Relaxed structures: C2/m CuAl(001) on Fm-3m TiC(100)

3 cells of CuAl(001) on 8 of TiC(100), with [130] along [001]; the film is strained by +2.5% and +0.4% in the plane and −1.1% along its normal. The learned potential PET-MAD placed the film on the substrate, for up to three pairs of terminations. DFT then relaxed up to 6 Å on each side of the interface, with the rest of the substrate held and the rest of the film rigid, and the same atoms of each slab alone.

The strained slab of C2/m CuAl(001) alone (45 Al and 45 Cu atoms), relaxed in r2SCAN+rVV10:
90
Lattice="6.1178 6.1178 0 -6.1178 6.1178 0 0 0 28.8" pbc="T T F"
Cu 0.933 4.583 6.835
Cu -5.184 6.622 6.835
Cu 0.934 8.661 6.835
Cu -0.638 2.543 6.893
Cu -0.638 6.622 6.893
Cu -0.637 10.7 6.894
Al 1.48 2.544 7.93
Al 3.268 4.583 7.87
Al -2.85 6.623 7.871
Al 1.48 6.622 7.93
Al 3.268 8.66 7.871
Al 1.483 10.7 7.927
Al -0.965 4.583 8.281
Al 5.154 6.622 8.282
Al -0.964 8.662 8.281
Cu -3.002 4.584 9.645
Cu 1.449 4.582 9.633
Cu -4.669 6.621 9.632
Cu 3.116 6.623 9.644
Cu -3.002 8.662 9.644
Cu 1.449 8.66 9.632
Al -2.252 2.547 10.855
Al 0.703 2.541 10.883
Cu -0.77 4.583 10.901
Al 3.866 4.586 10.855
Al -2.252 6.625 10.855
Al 0.703 6.619 10.883
Cu 5.348 6.622 10.901
Cu -0.77 8.662 10.901
Al 0.703 10.698 10.883
Cu -3.035 4.594 12.173
Cu 3.083 6.633 12.173
Cu -3.035 8.672 12.173
Cu 1.419 4.572 12.256
Cu -4.699 6.611 12.256
Cu 1.419 8.651 12.256
Al -0.724 4.603 13.466
Al 5.394 6.642 13.466
Al -0.724 8.681 13.466
Al 3.34 4.586 13.69
Al -2.778 6.625 13.69
Al 3.34 8.664 13.69
Al 1.29 2.526 13.912
Al 1.29 6.604 13.912
Al 1.29 10.683 13.912
Cu -0.854 2.556 15.122
Cu -0.854 6.635 15.122
Cu -0.853 10.713 15.122
Cu -2.517 4.576 15.202
Cu 3.601 6.615 15.202
Cu -2.517 8.654 15.202
Al -0.12 0.506 16.43
Al -0.12 4.585 16.43
Al -0.12 8.664 16.43
Cu 1.343 2.543 16.464
Al 2.801 4.584 16.496
Al -3.316 6.623 16.496
Cu 1.343 6.622 16.464
Al 2.801 8.662 16.496
Cu 1.343 10.701 16.464
Cu -0.921 2.545 17.726
Cu -0.921 6.623 17.726
Cu -0.921 10.702 17.726
Cu -2.57 4.585 17.781
Cu 3.548 6.624 17.781
Cu -2.57 8.663 17.781
Al 1.375 2.542 18.956
Al 1.375 6.62 18.956
Al 1.375 10.699 18.956
Al -0.631 4.583 19.209
Al 5.487 6.623 19.209
Al -0.631 8.662 19.209
Al 3.41 4.584 19.446
Al -2.708 6.623 19.446
Al 3.41 8.662 19.446
Cu 1.241 4.582 20.736
Cu -4.877 6.622 20.736
Cu 1.241 8.661 20.736
Cu -0.324 2.545 20.799
Cu -0.324 6.623 20.799
Cu -0.324 10.702 20.799
Al 2.15 2.545 21.733
Al -3.968 4.584 21.733
Al 2.15 6.623 21.733
Al -1.183 4.584 21.921
Cu 3.531 4.585 21.899
Cu -2.586 6.625 21.899
Al 4.934 6.624 21.921
Al -1.183 8.663 21.921
Cu 3.531 8.664 21.899

The interface (45 Al, 48 C, 45 Cu and 48 Ti atoms), relaxed in r2SCAN+rVV10:
186
Lattice="6.1178 6.1178 0 -6.1178 6.1178 0 0 0 43.2" pbc="T T F"
C -0.001 0 7.591
C -3.06 3.059 7.591
C -0.001 3.059 7.591
C 3.058 3.059 7.591
C -3.06 6.118 7.591
C -0.001 6.118 7.591
C 3.058 6.118 7.591
C -0.001 9.177 7.591
Ti -1.531 1.53 7.691
Ti 1.528 1.53 7.691
Ti -4.59 4.589 7.691
Ti -1.531 4.589 7.691
Ti 1.528 4.589 7.691
Ti 4.587 4.589 7.691
Ti -1.531 7.648 7.691
Ti 1.528 7.648 7.691
Ti -0.001 0.002 9.78
C 1.528 1.529 9.764
Ti -3.06 3.061 9.78
Ti -0.001 3.061 9.78
Ti 3.058 3.061 9.78
C -1.531 4.588 9.764
C 1.528 4.588 9.764
C 4.587 4.588 9.764
Ti -3.06 6.12 9.78
Ti -0.001 6.12 9.78
Ti 3.058 6.12 9.78
C -1.531 7.647 9.764
C 1.528 7.647 9.764
C 4.587 7.647 9.764
Ti -0.001 9.178 9.78
C 1.528 10.706 9.764
C 0 -0.001 11.917
Ti -1.53 1.532 11.925
Ti 1.528 1.532 11.925
C -3.059 3.058 11.917
C 0 3.058 11.917
C 3.059 3.058 11.917
Ti -4.589 4.591 11.925
Ti -1.53 4.591 11.925
Ti 1.528 4.591 11.925
Ti 4.587 4.591 11.925
C -3.059 6.117 11.917
C 0 6.117 11.917
C 3.058 6.117 11.917
Ti -1.53 7.65 11.925
Ti 1.528 7.649 11.925
C 0 9.176 11.917
C 1.522 1.53 14.089
Ti -0.009 3.061 14.07
Ti 3.059 3.069 14.056
C -4.589 4.589 14.09
C -1.53 4.588 14.088
C 1.529 4.589 14.09
C 4.588 4.591 14.088
Ti -3.059 6.109 14.056
Ti 0.006 6.117 14.069
Ti 3.06 6.124 14.071
Ti 6.109 6.117 14.07
C -1.523 7.648 14.088
C 1.535 7.648 14.089
C 4.58 7.648 14.091
Ti 0.006 9.179 14.069
Ti 3.059 9.172 14.071
Ti 1.524 1.53 16.169
Ti -4.59 4.59 16.208
Ti -1.528 4.587 16.21
Ti 1.528 4.586 16.208
Ti 4.589 4.59 16.21
C -3.059 6.12 16.212
Ti -1.527 7.647 16.171
Ti 1.536 7.647 16.229
Ti 4.58 7.647 16.233
C -3.059 9.175 16.212
C -0.003 0.004 16.261
C -3.061 3.063 16.288
C -0.003 3.055 16.261
C 0.001 6.118 16.261
C 3.057 6.113 16.287
C 0.001 9.176 16.261
Ti -3.056 6.14 18.237
Ti -3.056 9.154 18.236
Ti 0.004 0.01 18.312
Ti 0.004 3.049 18.313
Ti -0.007 6.12 18.308
Ti -0.007 9.174 18.308
Ti -3.06 3.093 18.364
Ti 3.058 6.083 18.364
C 1.507 7.647 18.428
C -1.517 1.529 18.458
C 1.513 4.535 18.464
C -4.604 4.641 18.463
C -1.512 4.628 18.457
C -4.565 7.647 18.472
C -1.558 7.647 18.473
C -1.512 10.666 18.456
Al 1.678 3.894 20.441
Al -1.636 5.173 20.442
Al -4.439 5.277 20.44
Cu -2.933 7.646 20.4
Al 1.508 7.644 20.392
Al -1.637 10.117 20.441
Al 4.578 7.645 20.452
Cu -3.11 3.293 21.174
Cu 3.009 5.879 21.172
Cu 0.924 1.525 21.651
Cu 0.639 5.644 21.745
Cu 0.635 9.643 21.74
Cu -0.811 7.642 21.845
Cu -0.725 3.457 21.909
Cu 5.393 5.713 21.909
Al -2.965 7.643 23.002
Al 1.411 7.645 23.119
Al 1.209 3.611 23.297
Al -4.907 5.554 23.294
Al -2.711 3.588 23.436
Al 3.404 5.577 23.434
Al -0.773 1.524 23.611
Al -0.864 5.713 23.635
Al -0.863 9.572 23.635
Cu 3.09 3.532 24.814
Cu -3.028 5.634 24.814
Cu 1.472 1.524 24.936
Cu 1.409 5.618 24.923
Cu 3.086 7.642 24.895
Cu 1.409 9.666 24.924
Cu -0.81 1.522 26.198
Al -2.273 3.564 26.164
Al 0.648 3.563 26.23
Al -5.469 5.602 26.23
Cu -0.81 5.601 26.198
Al 3.845 5.603 26.164
Al -2.273 7.643 26.164
Al 0.648 7.641 26.23
Cu -0.81 9.68 26.198
Cu 1.382 1.512 27.539
Cu 3.046 3.573 27.456
Cu -3.072 5.612 27.456
Cu 1.382 5.59 27.539
Cu 3.046 7.651 27.456
Cu 1.382 9.669 27.539
Al -0.76 1.542 28.748
Al -0.76 5.621 28.748
Al -0.76 9.699 28.748
Al -2.815 3.565 28.972
Al 3.303 5.604 28.972
Al -2.815 7.643 28.972
Al 1.253 3.544 29.194
Al -4.865 5.583 29.194
Al 1.253 7.623 29.194
Cu -0.89 3.574 30.404
Cu 5.228 5.614 30.404
Cu -0.89 7.653 30.404
Cu -2.554 5.594 30.484
Cu 3.564 7.633 30.484
Cu -2.554 9.672 30.484
Al -0.143 1.528 31.724
Cu 1.31 3.564 31.732
Cu -4.808 5.604 31.732
Al -0.143 5.607 31.724
Cu 1.31 7.643 31.732
Al -0.143 9.685 31.724
Al -3.36 3.563 31.787
Al 2.758 5.603 31.787
Al -3.36 7.642 31.787
Cu -0.925 3.564 32.975
Cu 3.55 3.566 32.986
Cu -2.568 5.605 32.986
Cu 5.193 5.603 32.975
Cu -0.925 7.643 32.975
Cu 3.55 7.644 32.986
Al 1.466 3.563 34.286
Al -4.651 5.602 34.286
Al 1.466 7.642 34.286
Al -0.881 1.526 34.644
Al -0.881 5.604 34.644
Al -0.881 9.683 34.644
Al -2.727 3.565 34.722
Al 3.39 5.604 34.722
Al -2.727 7.643 34.722
Cu 1.206 1.524 35.708
Cu 1.206 5.603 35.708
Cu 1.206 9.681 35.708
Cu -0.416 3.564 35.778
Cu -0.416 7.643 35.778
Cu -0.416 11.721 35.778

The strained slab of C2/m CuAl(001) alone (45 Al and 45 Cu atoms), relaxed in r2SCAN+rVV10:
90
Lattice="6.1178 6.1178 0 -6.1178 6.1178 0 0 0 28.8" pbc="T T F"
Cu -2.961 3.56 6.849
Al 1.751 3.56 6.829
Al -4.367 5.599 6.829
Cu 3.157 5.599 6.849
Cu -2.961 7.639 6.849
Al 1.751 7.639 6.829
Al -1.567 5.599 6.991
Al 4.551 7.639 6.991
Al -1.567 9.678 6.991
Cu 0.905 1.521 7.932
Cu 0.905 5.599 7.932
Cu 0.905 9.678 7.932
Cu -0.695 3.56 8.017
Cu 5.423 5.599 8.017
Cu -0.695 7.639 8.017
Al -2.842 3.559 9.312
Al 3.276 5.598 9.313
Al -2.842 7.638 9.312
Al 1.202 3.56 9.542
Al -4.916 5.599 9.542
Al 1.202 7.638 9.542
Al -0.806 1.521 9.803
Al -0.806 5.599 9.803
Al -0.806 9.677 9.803
Cu 3.139 3.56 11.004
Cu -2.979 5.599 11.004
Cu 3.139 7.638 11.004
Cu 1.487 1.521 11.057
Cu 1.487 5.599 11.058
Cu 1.487 9.678 11.058
Cu -0.78 1.519 12.339
Al -2.243 3.56 12.306
Cu -0.78 5.597 12.339
Al 3.874 5.599 12.306
Al -2.243 7.639 12.306
Cu -0.78 9.676 12.339
Al 0.678 3.559 12.371
Al -5.439 5.598 12.371
Al 0.678 7.638 12.371
Cu 3.076 3.569 13.598
Cu -3.042 5.608 13.598
Cu 3.076 7.647 13.598
Cu 1.412 1.508 13.68
Cu 1.412 5.587 13.68
Cu 1.412 9.665 13.68
Al -0.73 1.538 14.89
Al -0.73 5.617 14.89
Al -0.73 9.695 14.89
Al -2.785 3.561 15.114
Al 3.333 5.6 15.114
Al -2.785 7.639 15.114
Al 1.283 3.54 15.336
Al -4.835 5.58 15.336
Al 1.283 7.619 15.336
Cu -0.86 3.571 16.546
Cu 5.258 5.61 16.546
Cu -0.86 7.649 16.546
Cu -2.524 5.59 16.626
Cu 3.594 7.629 16.626
Cu -2.524 9.669 16.626
Al -0.113 1.525 17.865
Al -3.33 3.56 17.928
Cu 1.34 3.561 17.873
Cu -4.778 5.6 17.873
Al -0.113 5.603 17.865
Al 2.788 5.599 17.928
Al -3.33 7.638 17.928
Cu 1.34 7.639 17.873
Al -0.113 9.682 17.865
Cu -0.895 3.56 19.116
Cu -2.538 5.601 19.127
Cu 5.223 5.599 19.116
Cu -0.895 7.639 19.116
Cu 3.58 7.64 19.127
Cu -2.538 9.68 19.127
Al 1.496 3.559 20.427
Al -4.621 5.599 20.427
Al 1.496 7.638 20.427
Al -0.851 1.522 20.785
Al -0.851 5.601 20.785
Al -0.851 9.679 20.785
Al -2.698 3.561 20.863
Al 3.42 5.6 20.863
Al -2.698 7.639 20.863
Cu 1.236 1.521 21.85
Cu 1.236 5.599 21.85
Cu 1.236 9.678 21.85
Cu -0.387 3.56 21.919
Cu -0.387 7.639 21.919
Cu -0.387 11.717 21.919

The interface (45 Al, 48 C, 45 Cu and 48 Ti atoms), relaxed in r2SCAN+rVV10:
186
Lattice="6.1178 6.1178 0 -6.1178 6.1178 0 0 0 40.96" pbc="T T F"
C -0.001 0 6.609
C -3.06 3.059 6.609
C -0.001 3.059 6.609
C 3.058 3.059 6.609
C -3.06 6.118 6.609
C -0.001 6.118 6.609
C 3.058 6.118 6.609
C -0.001 9.177 6.609
Ti -1.531 1.53 6.71
Ti 1.528 1.53 6.71
Ti -4.59 4.589 6.71
Ti -1.531 4.589 6.71
Ti 1.528 4.589 6.71
Ti 4.587 4.589 6.71
Ti -1.531 7.648 6.71
Ti 1.528 7.648 6.71
Ti -0.001 0.002 8.799
C 1.528 1.529 8.782
Ti -3.06 3.061 8.799
Ti -0.001 3.061 8.799
Ti 3.058 3.061 8.799
C -1.531 4.588 8.782
C 1.528 4.588 8.782
C 4.587 4.588 8.782
Ti -3.06 6.12 8.799
Ti -0.001 6.12 8.799
Ti 3.058 6.12 8.799
C -1.531 7.647 8.782
C 1.528 7.647 8.782
C 4.587 7.647 8.782
Ti -0.001 9.178 8.799
C 1.528 10.706 8.782
C 0 -0.001 10.935
Ti -1.53 1.532 10.943
Ti 1.528 1.532 10.943
C -3.059 3.058 10.935
C 0 3.058 10.935
C 3.059 3.058 10.935
Ti -4.589 4.591 10.943
Ti -1.53 4.591 10.943
Ti 1.528 4.591 10.943
Ti 4.587 4.591 10.943
C -3.059 6.117 10.935
C 0 6.117 10.935
C 3.058 6.117 10.935
Ti -1.53 7.65 10.943
Ti 1.528 7.649 10.943
C 0 9.176 10.935
Ti -3.061 3.06 13.096
Ti -0.001 3.061 13.092
C -1.53 4.59 13.102
C 1.528 4.59 13.106
C 4.587 4.589 13.105
Ti -3.058 6.122 13.095
Ti 0.002 6.12 13.095
Ti 3.058 6.118 13.096
Ti 6.117 6.117 13.094
C -4.586 7.648 13.099
C -1.53 7.649 13.107
C 1.529 7.648 13.111
C 4.586 7.648 13.101
Ti -3.057 9.174 13.095
Ti 0.002 9.177 13.096
C 1.527 10.706 13.106
Ti 1.53 1.529 15.232
C -0.004 3.066 15.248
Ti -4.586 4.586 15.242
Ti -1.538 4.596 15.235
Ti 1.534 4.594 15.238
Ti 4.581 4.583 15.24
Ti -1.517 7.649 15.243
Ti 1.539 7.648 15.247
Ti 4.573 7.647 15.234
C -3.056 6.119 15.273
C 0.009 6.125 15.277
C 3.053 6.115 15.298
C 6.113 6.113 15.256
C -3.055 9.178 15.275
C 0.008 9.171 15.28
C 3.052 9.18 15.295
Ti -0.011 3.077 17.287
Ti -3.062 6.132 17.34
Ti 0.021 6.119 17.338
Ti 6.101 6.106 17.306
Ti -3.065 9.163 17.343
Ti 0.02 9.175 17.342
C -1.532 1.532 17.367
Ti -3.06 3.073 17.396
C -1.543 4.597 17.389
C 1.509 4.575 17.442
C 4.573 4.582 17.407
Ti 3.059 6.106 17.401
C -4.562 7.649 17.401
C 1.511 10.719 17.431
C -1.522 7.646 17.456
C 1.538 7.646 17.474
Cu -1.064 1.604 19.198
Cu -1.495 4.978 19.285
Cu -1.51 10.279 19.302
Al 1.452 1.521 19.432
Cu 1.22 4.156 19.374
Cu -4.837 4.996 19.353
Cu 1.46 7.629 19.437
Al -1.246 7.638 19.508
Al 5.414 5.854 20.666
Cu -2.91 6.291 20.737
Cu -2.916 8.962 20.747
Al -0.773 3.368 20.792
Al -3.589 3.615 20.776
Al 2.565 5.502 20.769
Cu 3.592 7.622 20.945
Cu -0.359 5.772 21.483
Cu -0.38 9.548 21.519
Cu 1.362 7.635 21.888
Cu 1.299 3.682 21.962
Cu -4.823 5.464 21.954
Cu -0.275 1.51 22.223
Al -3.992 7.626 22.748
Al 3.667 3.704 23.106
Al -2.441 5.429 23.088
Al 3.644 7.638 23.312
Al 1.458 5.639 23.376
Al -0.606 7.633 23.393
Al 1.455 9.624 23.382
Al -0.479 11.736 23.64
Al -0.467 3.509 23.665
Cu -2.651 3.564 24.808
Cu 3.467 5.604 24.808
Cu -2.651 7.643 24.808
Cu 1.804 3.545 24.887
Cu -4.314 5.584 24.887
Cu 1.804 7.623 24.887
Cu -0.454 3.552 26.15
Al -1.917 5.593 26.116
Cu -0.454 7.63 26.15
Al 4.201 7.633 26.116
Al -1.917 9.672 26.116
Cu -0.454 11.709 26.15
Al 1.004 1.514 26.182
Al 1.004 5.592 26.182
Al 1.004 9.671 26.182
Cu -2.716 3.563 27.408
Cu 3.402 5.602 27.408
Cu -2.716 7.641 27.408
Cu 1.738 3.541 27.49
Cu -4.38 5.58 27.49
Cu 1.738 7.62 27.49
Al -0.404 3.571 28.7
Al -0.404 7.65 28.7
Al -0.404 11.729 28.7
Al -2.459 5.594 28.924
Al 3.659 7.633 28.924
Al -2.459 9.672 28.924
Al 1.609 5.573 29.146
Al -4.509 7.613 29.146
Al 1.609 9.652 29.146
Cu -0.537 1.521 30.356
Cu -2.19 3.556 30.394
Cu -0.537 5.6 30.356
Cu 3.928 5.595 30.394
Cu -2.19 7.634 30.394
Cu -0.537 9.678 30.356
Cu 1.686 5.596 31.643
Cu -4.431 7.636 31.643
Cu 1.686 9.675 31.643
Al 0.216 3.559 31.656
Al 3.147 3.558 31.701
Al -2.971 5.597 31.701
Al 0.216 7.637 31.656
Al 3.147 7.636 31.701
Al 0.216 11.716 31.656
Cu -0.559 1.519 32.965
Cu -2.218 3.559 33.017
Cu -0.559 5.597 32.965
Cu 3.9 5.598 33.017
Cu -2.218 7.637 33.017
Cu -0.559 9.676 32.965
Al 1.663 5.596 34.196
Al -4.454 7.635 34.196
Al 1.663 9.674 34.196
Al -0.22 3.559 34.515
Al -2.534 5.598 34.532
Al -0.22 7.637 34.515
Al 3.584 7.637 34.532
Al -2.534 9.676 34.532
Al -0.22 11.716 34.515

The strained slab of C2/m CuAl(001) alone (45 Al and 45 Cu atoms), relaxed in r2SCAN+rVV10:
90
Lattice="6.1178 6.1178 0 -6.1178 6.1178 0 0 0 28.8" pbc="T T F"
Cu -0.177 1.529 6.832
Cu 1.176 3.568 6.806
Cu -4.941 5.607 6.806
Cu -0.177 5.607 6.832
Cu 1.176 7.647 6.806
Cu -0.177 9.686 6.832
Al -1.115 3.568 7.84
Al 2.142 5.607 7.797
Al 5.002 5.607 7.84
Al -3.976 7.646 7.797
Al -1.115 7.647 7.839
Al 2.142 9.686 7.797
Cu 3.557 3.568 7.986
Cu -2.561 5.607 7.986
Cu 3.557 7.646 7.986
Cu -0.371 1.529 9.321
Cu 1.35 3.567 9.286
Cu -4.768 5.607 9.286
Cu -0.371 5.608 9.321
Cu 1.35 7.646 9.286
Cu -0.371 9.686 9.321
Al -2.489 5.611 10.52
Al 3.629 7.651 10.52
Al -2.489 9.69 10.52
Al 1.599 5.605 10.702
Al -4.519 7.645 10.702
Al 1.599 9.684 10.702
Al -0.498 3.569 10.938
Al -0.499 7.647 10.938
Al -0.498 11.726 10.938
Cu -2.623 3.58 12.186
Cu 3.494 5.619 12.186
Cu -2.623 7.659 12.186
Cu 1.831 3.56 12.266
Cu -4.287 5.6 12.266
Cu 1.831 7.639 12.266
Cu -0.427 3.567 13.528
Al -1.89 5.609 13.495
Cu -0.427 7.646 13.528
Al 4.228 7.648 13.495
Al -1.89 9.687 13.495
Cu -0.427 11.725 13.528
Al 1.032 1.529 13.56
Al 1.032 5.608 13.56
Al 1.032 9.686 13.56
Cu -2.689 3.578 14.787
Cu 3.429 5.618 14.787
Cu -2.689 7.657 14.787
Cu 1.765 3.557 14.869
Cu -4.352 5.596 14.869
Cu 1.765 7.635 14.869
Al -0.377 3.587 16.079
Al -0.377 7.666 16.079
Al -0.377 11.744 16.079
Al -2.431 5.609 16.303
Al 3.686 7.649 16.303
Al -2.432 9.688 16.303
Al 1.636 5.589 16.525
Al -4.482 7.628 16.525
Al 1.636 9.668 16.525
Cu -0.51 1.537 17.735
Cu -0.51 5.615 17.735
Cu -0.51 9.694 17.735
Cu -2.163 3.571 17.772
Cu 3.955 5.611 17.772
Cu -2.163 7.65 17.772
Al 0.243 3.575 19.035
Cu 1.714 5.612 19.022
Cu -4.404 7.651 19.022
Al 0.243 7.653 19.035
Cu 1.714 9.691 19.022
Al 0.243 11.732 19.035
Al 3.174 3.574 19.08
Al -2.944 5.613 19.08
Al 3.174 7.652 19.08
Cu -0.532 1.535 20.343
Cu -0.532 5.613 20.343
Cu -0.532 9.692 20.343
Cu -2.191 3.574 20.396
Cu 3.927 5.613 20.396
Cu -2.191 7.653 20.396
Al 1.691 5.611 21.574
Al -4.427 7.651 21.574
Al 1.691 9.69 21.574
Al -0.192 3.574 21.894
Al -2.507 5.613 21.91
Al -0.192 7.653 21.894
Al 3.611 7.652 21.91
Al -2.507 9.692 21.91
Al -0.192 11.731 21.894
